Relaxed point defects in Ag2Ga2Se3S (C2)

Each is one defect in a periodic cell, named by the atoms that it adds and removes. Nearby atoms may have rearranged, and its site needn't be the most stable one. Unless it was free, the lattice is the bulk crystal's, which may come from another functional.

Ni in place of one Ga atom (Ag12Ga11NiS6Se18, charge -2, atomic moments summing to 1 μB), loosely relaxed in r2SCAN:
48
Lattice="-3.3693 9.0196 -5.1574 3.3693 9.0196 5.1574 5.5534 0 -10.3665" pbc="T T T"
Se 3.363 13.359 -11.795
Se 3.314 7.397 -11.74
Ag 1.241 8.999 -11.245
Se 5.515 10.267 -10.363
Ag 3.798 5.895 -9.534
Ag 3.693 12.071 -9.522
Se 1.684 10.417 -8.947
Ni 5.911 2.992 -8.388
Ga 6.045 8.939 -8.424
Ga 6.039 15.005 -8.423
S 4.177 1.747 -7.775
S 4.173 7.729 -7.77
S 4.182 13.799 -7.745
Ga 2.336 2.837 -7.123
Ga 2.326 8.948 -7.134
Ga 2.296 14.962 -7.111
Se 0.526 7.433 -6.568
Se 6.7 10.402 -6.613
Se 0.549 13.4 -6.549
Ag 4.762 5.916 -6.076
Ag 4.702 12.014 -6.031
Ag -1.437 9.096 -5.926
Se 2.787 4.267 -5.188
Se 2.799 10.309 -5.184
Se 2.78 16.308 -5.16
Ag 0.911 5.955 -4.312
Ag 7.032 9.003 -4.285
Ag 0.848 11.916 -4.232
Se 4.999 7.367 -3.792
Se -1.241 10.491 -3.698
Se 5.056 13.415 -3.742
Ga 3.268 2.938 -3.231
Ga 3.257 8.943 -3.237
Ga 3.273 14.948 -3.212
S 1.39 1.765 -2.603
S 1.376 7.78 -2.621
S 1.386 13.808 -2.608
Ga -0.521 8.995 -2.024
Ga -0.477 3.013 -1.929
Ga -0.529 14.959 -1.889
Se 3.84 10.404 -1.408
Ag 1.809 5.967 -0.948
Ag 1.779 11.983 -0.915
Se 0.109 4.235 0.001
Se 0.021 16.371 0.013
Ag 4.259 8.992 0.86
Se 2.208 13.421 1.341
Se 2.248 7.388 1.385

Ni in place of one Ga atom (Ag12Ga11NiS6Se18, atomic moments summing to 2.5 μB), relaxed in r2SCAN:
48
Lattice="-3.3693 9.0196 -5.1574 3.3693 9.0196 5.1574 5.5534 0 -10.3665" pbc="T T T"
Se 3.297 7.419 -11.772
Se 3.309 13.368 -11.84
Ag 1.258 9.02 -11.251
Se 5.53 10.295 -10.36
Se 5.537 16.312 -10.375
Ag 3.755 5.969 -9.569
Ag 3.667 12.062 -9.541
Se 1.669 10.411 -8.954
Ni 6 2.894 -8.41
Ga 6.034 8.946 -8.416
Ga 6.029 14.968 -8.425
S 4.19 1.788 -7.782
S 4.179 7.729 -7.768
S 4.157 13.771 -7.772
Ga 2.306 2.923 -7.143
Ga 2.312 8.936 -7.144
Ga 2.287 14.96 -7.118
Se 0.529 7.411 -6.563
Se 6.674 10.395 -6.587
Se 0.509 13.418 -6.561
Ag 4.699 5.931 -6.04
Ag -1.482 9.012 -5.974
Ag 4.671 12.016 -6.024
Se 2.782 4.27 -5.181
Se 2.789 10.289 -5.191
Se 2.782 16.319 -5.182
Ag 0.913 5.959 -4.305
Ag 7.047 9.005 -4.271
Ag 0.905 11.942 -4.305
Se 5.03 7.393 -3.793
Se 5.055 13.446 -3.782
Se -1.163 10.445 -3.748
Ga 3.256 2.923 -3.225
Ga 3.259 8.944 -3.238
Ga 3.266 14.971 -3.23
S 1.384 1.739 -2.587
S 1.386 7.763 -2.598
S 1.393 13.772 -2.612
Ga -0.479 8.976 -1.973
Ga -0.494 14.946 -1.956
Ga -0.484 2.944 -1.922
Se 3.887 10.414 -1.424
Ag 1.8 5.962 -0.877
Ag 1.831 11.988 -0.889
Se 0.041 4.219 0.052
Ag 4.261 8.99 0.84
Se 2.244 7.399 1.379
Se 2.236 13.407 1.398

Ni in place of one Ga atom (Ag12Ga11NiS6Se18, charge +2, atomic moments summing to 0.9 μB), loosely relaxed in r2SCAN:
48
Lattice="-3.3693 9.0196 -5.1574 3.3693 9.0196 5.1574 5.5534 0 -10.3665" pbc="T T T"
Se 3.257 7.432 -11.768
Se 3.3 13.321 -11.848
Ag 1.219 9.045 -11.2
Se 5.535 16.275 -10.379
Se 5.603 4.212 -10.276
Se 5.55 10.3 -10.333
Ag 3.775 5.994 -9.595
Ag 3.675 12.05 -9.544
Se 1.687 10.399 -8.926
Ni 6.002 2.874 -8.415
Ga 6.032 8.942 -8.38
Ga 6.025 14.94 -8.413
S 4.227 1.768 -7.78
S 4.136 13.741 -7.775
S 4.197 7.684 -7.736
Ga 2.32 2.932 -7.143
Ga 2.316 8.892 -7.121
Ga 2.276 14.954 -7.112
Se 0.506 7.394 -6.534
Se 6.67 10.392 -6.541
Se 0.461 13.431 -6.542
Ag 4.713 5.896 -5.989
Ag 4.661 12.021 -6.007
Ag -1.509 9.004 -5.919
Se 2.804 4.254 -5.167
Se 2.797 10.286 -5.185
Se 2.787 16.3 -5.164
Ag 0.949 5.945 -4.296
Ag 7.096 8.977 -4.254
Ag 0.933 11.927 -4.345
Se 5.056 7.406 -3.783
Se 5.099 13.45 -3.791
Se -1.147 10.468 -3.735
Ga 3.253 2.903 -3.199
Ga 3.264 8.946 -3.22
Ga 3.28 14.946 -3.209
S 1.381 1.707 -2.555
S 1.371 7.766 -2.6
S 1.403 13.719 -2.608
Ga -0.477 14.919 -1.989
Ga -0.488 2.921 -1.91
Ga -0.491 8.975 -1.929
Se 3.913 10.412 -1.407
Ag 1.751 5.976 -0.872
Ag 1.867 11.985 -0.852
Ag 4.279 8.987 0.841
Se 2.254 7.401 1.375
Se 2.263 13.405 1.417

Cu in place of one Ga atom (Ag12CuGa11S6Se18, charge -2), relaxed in r2SCAN:
48
Lattice="-3.3693 9.0196 -5.1574 3.3693 9.0196 5.1574 5.5534 0 -10.3665" pbc="T T T"
Se 3.31 7.41 -11.754
Se 3.322 13.392 -11.79
Ag 1.248 9.019 -11.279
Se 5.511 10.259 -10.388
Ag 3.734 5.913 -9.527
Ag 3.687 12.061 -9.544
Se 1.676 10.417 -8.952
Cu 5.983 2.908 -8.399
Ga 6.044 8.949 -8.443
Ga 6.036 15.008 -8.425
S 4.145 1.768 -7.782
S 4.169 7.746 -7.795
S 4.18 13.796 -7.755
Ga 2.311 2.846 -7.123
Ga 2.324 8.951 -7.139
Ga 2.296 14.96 -7.115
Se 0.547 7.412 -6.582
Se 6.71 10.395 -6.627
Se 0.558 13.392 -6.548
Ag 4.724 5.952 -6.096
Ag 4.707 11.996 -6.062
Ag -1.421 9.064 -5.972
Se 2.778 4.275 -5.191
Se 2.814 10.29 -5.183
Se 2.786 16.318 -5.174
Ag 0.899 5.955 -4.308
Ag 7.026 9.007 -4.282
Ag 0.886 11.942 -4.228
Se 5.004 7.369 -3.792
Se 5.018 13.399 -3.759
Se -1.144 10.422 -3.743
Ga 3.265 2.944 -3.237
Ga 3.255 8.93 -3.227
Ga 3.263 14.953 -3.23
S 1.389 1.772 -2.607
S 1.413 7.721 -2.582
S 1.373 13.825 -2.599
Ga -0.48 8.955 -2.045
Ga -0.47 3.018 -1.923
Ga -0.548 14.957 -1.875
Se 3.823 10.402 -1.4
Ag 1.805 5.915 -0.876
Ag 1.774 11.991 -0.922
Se 0.029 4.242 0.014
Se 0.018 16.374 0.01
Ag 4.262 8.985 0.868
Se 2.201 13.415 1.348
Se 2.249 7.389 1.401

Cu in place of one Ga atom (Ag12CuGa11S6Se18, atomic moments summing to 1.6 μB), relaxed in r2SCAN:
48
Lattice="-3.3693 9.0196 -5.1574 3.3693 9.0196 5.1574 5.5534 0 -10.3665" pbc="T T T"
Se 3.279 7.429 -11.782
Se 3.308 13.363 -11.829
Ag 1.218 9.018 -11.183
Se 5.516 10.281 -10.368
Ag 3.738 5.98 -9.579
Ag 3.68 12.068 -9.546
Se 1.686 10.416 -8.928
Cu 5.949 2.901 -8.465
Ga 6.033 8.947 -8.424
Ga 6.035 14.972 -8.435
S 4.179 7.717 -7.767
S 4.162 13.773 -7.772
S 4.175 1.733 -7.736
Ga 2.318 2.883 -7.132
Ga 2.315 8.924 -7.129
Ga 2.29 14.958 -7.116
Se 0.523 7.406 -6.554
Se 6.688 10.4 -6.597
Se 0.507 13.423 -6.556
Ag 4.704 5.927 -6.028
Ag -1.478 9.039 -5.951
Ag 4.686 12.017 -6.03
Se 2.789 4.261 -5.182
Se 2.81 10.289 -5.188
Se 2.777 16.295 -5.163
Ag 0.923 5.948 -4.3
Ag 7.077 9.002 -4.275
Ag 0.932 11.948 -4.306
Se 5.039 7.402 -3.787
Se 5.065 13.425 -3.767
Se -1.136 10.458 -3.744
Ga 3.26 2.925 -3.219
Ga 3.263 8.949 -3.225
Ga 3.273 14.947 -3.216
S 1.386 1.75 -2.578
S 1.391 7.76 -2.612
S 1.385 13.775 -2.609
Ga -0.489 8.97 -1.995
Ga -0.521 14.943 -1.962
Ga -0.485 2.975 -1.938
Se 3.864 10.414 -1.404
Ag 1.79 5.97 -0.908
Ag 1.805 11.984 -0.906
Se 0.03 4.279 -0.009
Se -0.009 16.321 -0.019
Ag 4.281 8.997 0.854
Se 2.25 7.408 1.37
Se 2.228 13.406 1.358

Cu in place of one Ga atom (Ag12CuGa11S6Se18, charge +2, atomic moments summing to 1.6 μB), relaxed in r2SCAN:
48
Lattice="-3.3693 9.0196 -5.1574 3.3693 9.0196 5.1574 5.5534 0 -10.3665" pbc="T T T"
Se 3.27 7.461 -11.769
Se 3.302 13.373 -11.804
Ag 1.223 9.047 -11.216
Se 5.577 4.243 -10.32
Se 5.547 10.3 -10.345
Ag 3.765 5.999 -9.614
Ag 3.703 12.064 -9.536
Se 1.693 10.423 -8.953
Cu 5.999 2.885 -8.404
Ga 6.05 8.948 -8.395
Ga 6.032 14.97 -8.413
S 4.169 1.738 -7.797
S 4.191 7.695 -7.766
S 4.147 13.77 -7.763
Ga 2.306 2.918 -7.17
Ga 2.312 8.918 -7.149
Ga 2.264 14.964 -7.128
Se 0.508 7.407 -6.563
Se 6.661 10.406 -6.564
Se 0.455 13.432 -6.566
Ag 4.693 5.917 -6.018
Ag 4.649 12.012 -6.022
Ag -1.485 9.021 -5.928
Se 2.791 4.257 -5.194
Se 2.788 10.294 -5.2
Se 2.766 16.321 -5.184
Ag 0.925 11.945 -4.365
Ag 0.951 5.958 -4.335
Ag 7.071 8.966 -4.289
Se 5.033 7.407 -3.805
Se -1.115 10.449 -3.753
Se 5.083 13.46 -3.808
Ga 3.242 2.906 -3.224
Ga 3.255 8.956 -3.231
Ga 3.26 14.958 -3.237
S 1.371 1.714 -2.571
S 1.391 7.74 -2.602
S 1.39 13.732 -2.62
Ga -0.457 8.984 -1.96
Ga -0.486 14.934 -1.952
Ga -0.495 2.948 -1.926
Se 3.87 10.429 -1.418
Ag 1.748 5.962 -0.862
Ag 1.834 12.005 -0.851
Se 0.004 16.318 -0.007
Ag 4.267 8.999 0.818
Se 2.262 7.394 1.377
Se 2.259 13.429 1.394

Cu in place of one Ga atom (Ag12CuGa11S6Se18, charge +4), relaxed in r2SCAN:
48
Lattice="-3.3693 9.0196 -5.1574 3.3693 9.0196 5.1574 5.5534 0 -10.3665" pbc="T T T"
Se 3.242 7.463 -11.76
Se 3.304 13.344 -11.82
Ag 1.191 9.055 -11.219
Se 5.578 4.227 -10.322
Se 5.539 10.297 -10.35
Ag 3.804 6.007 -9.64
Ag 3.684 12.071 -9.535
Se 1.694 10.409 -8.972
Cu 5.995 2.852 -8.41
Ga 6.058 8.935 -8.402
Ga 6.037 14.96 -8.419
S 4.162 1.719 -7.811
S 4.201 7.669 -7.776
S 4.142 13.754 -7.777
Ga 2.289 2.918 -7.181
Ga 2.31 8.889 -7.166
Ga 2.247 14.951 -7.153
Se 0.498 7.383 -6.569
Se 6.632 10.405 -6.563
Se 0.435 13.425 -6.576
Ag 4.717 5.91 -6.025
Ag 4.609 12.016 -6.019
Ag -1.502 9.005 -5.944
Se 2.803 4.252 -5.213
Se 2.778 10.283 -5.219
Se 2.753 16.312 -5.201
Ag 0.984 5.959 -4.354
Ag 0.927 11.936 -4.397
Ag 7.086 8.964 -4.319
Se 5.039 7.415 -3.824
Se -1.114 10.435 -3.787
Se 5.112 13.456 -3.84
Ga 3.274 14.941 -3.259
Ga 3.234 2.895 -3.237
Ga 3.239 8.943 -3.241
S 1.368 1.679 -2.586
S 1.369 7.726 -2.613
S 1.406 13.693 -2.643
Ga -0.468 8.983 -1.965
Ga -0.459 14.909 -1.982
Ga -0.502 2.913 -1.932
Se 3.843 10.434 -1.428
Ag 1.73 5.962 -0.867
Ag 1.812 12.021 -0.828
Se 0.003 16.308 -0.023
Ag 4.262 9.002 0.776
Se 2.278 7.38 1.357
Se 2.283 13.428 1.392

Cu in place of one Ga atom (Ag12CuGa11S6Se18, charge -1, atomic moments summing to 0.8 μB), relaxed in r2SCAN:
48
Lattice="-3.3693 9.0196 -5.1574 3.3693 9.0196 5.1574 5.5534 0 -10.3665" pbc="T T T"
Se 3.304 7.404 -11.761
Se 3.318 13.388 -11.786
Ag 1.264 9.014 -11.224
Se 5.515 10.273 -10.375
Ag 3.728 5.92 -9.557
Ag 3.697 12.056 -9.535
Se 1.678 10.417 -8.935
Cu 5.973 2.946 -8.424
Ga 6.03 8.937 -8.435
Ga 6.023 14.987 -8.429
S 4.166 1.733 -7.77
S 4.164 7.72 -7.782
S 4.166 13.788 -7.749
Ga 2.325 2.854 -7.135
Ga 2.313 8.936 -7.132
Ga 2.287 14.96 -7.109
Se 0.526 7.412 -6.555
Se 6.681 10.391 -6.618
Se 0.522 13.408 -6.544
Ag 4.689 5.934 -6.051
Ag -1.461 9.048 -5.972
Ag 4.687 12.003 -6.042
Se 2.776 4.253 -5.186
Se 2.798 10.288 -5.18
Se 2.784 16.311 -5.165
Ag 0.915 5.946 -4.303
Ag 7.028 8.997 -4.291
Ag 0.894 11.927 -4.25
Se 5.004 7.376 -3.785
Se 5.026 13.413 -3.754
Se -1.174 10.444 -3.744
Ga 3.258 2.929 -3.22
Ga 3.257 8.941 -3.222
Ga 3.247 14.958 -3.214
S 1.374 1.756 -2.595
S 1.387 7.755 -2.6
S 1.362 13.797 -2.606
Ga -0.501 2.985 -1.954
Ga -0.499 8.969 -2.007
Ga -0.543 14.956 -1.904
Se 3.848 10.408 -1.403
Ag 1.785 5.942 -0.9
Ag 1.791 11.985 -0.919
Se 0.029 4.239 -0.021
Se 0.001 16.35 0.003
Ag 4.264 8.977 0.855
Se 2.207 13.415 1.344
Se 2.238 7.388 1.386

Cu in place of one Ga atom (Ag12CuGa11S6Se18, charge +1, atomic moments summing to 2.3 μB), relaxed in r2SCAN:
48
Lattice="-3.3693 9.0196 -5.1574 3.3693 9.0196 5.1574 5.5534 0 -10.3665" pbc="T T T"
Se 3.274 7.451 -11.764
Se 3.315 13.379 -11.798
Ag 1.226 9.044 -11.215
Se 5.555 16.323 -10.362
Se 5.57 4.241 -10.323
Se 5.526 10.29 -10.344
Ag 3.749 5.992 -9.596
Ag 3.685 12.071 -9.525
Se 1.682 10.42 -8.943
Cu 5.987 2.885 -8.391
Ga 6.039 8.943 -8.399
Ga 6.028 14.971 -8.406
S 4.149 1.752 -7.777
S 4.18 7.705 -7.763
S 4.148 13.776 -7.756
Ga 2.293 2.913 -7.14
Ga 2.31 8.923 -7.138
Ga 2.268 14.964 -7.118
Se 0.515 7.407 -6.557
Se 6.67 10.399 -6.573
Se 0.481 13.423 -6.555
Ag 4.7 5.928 -6.02
Ag 4.662 12.018 -6.016
Ag -1.485 9.027 -5.946
Se 2.787 4.263 -5.179
Se 2.797 10.285 -5.188
Se 2.769 16.315 -5.173
Ag 0.93 5.954 -4.313
Ag 7.061 8.982 -4.278
Ag 0.921 11.941 -4.331
Se 5.024 7.403 -3.789
Se -1.132 10.446 -3.75
Se 5.065 13.448 -3.784
Ga 3.247 2.917 -3.217
Ga 3.244 8.945 -3.22
Ga 3.263 14.959 -3.225
S 1.374 1.727 -2.576
S 1.379 7.744 -2.593
S 1.389 13.751 -2.613
Ga -0.469 8.984 -1.967
Ga -0.493 2.951 -1.921
Ga -0.485 14.941 -1.94
Se 3.856 10.423 -1.407
Ag 1.764 5.957 -0.866
Ag 1.81 12.001 -0.863
Ag 4.257 8.992 0.835
Se 2.249 7.388 1.386
Se 2.238 13.42 1.396
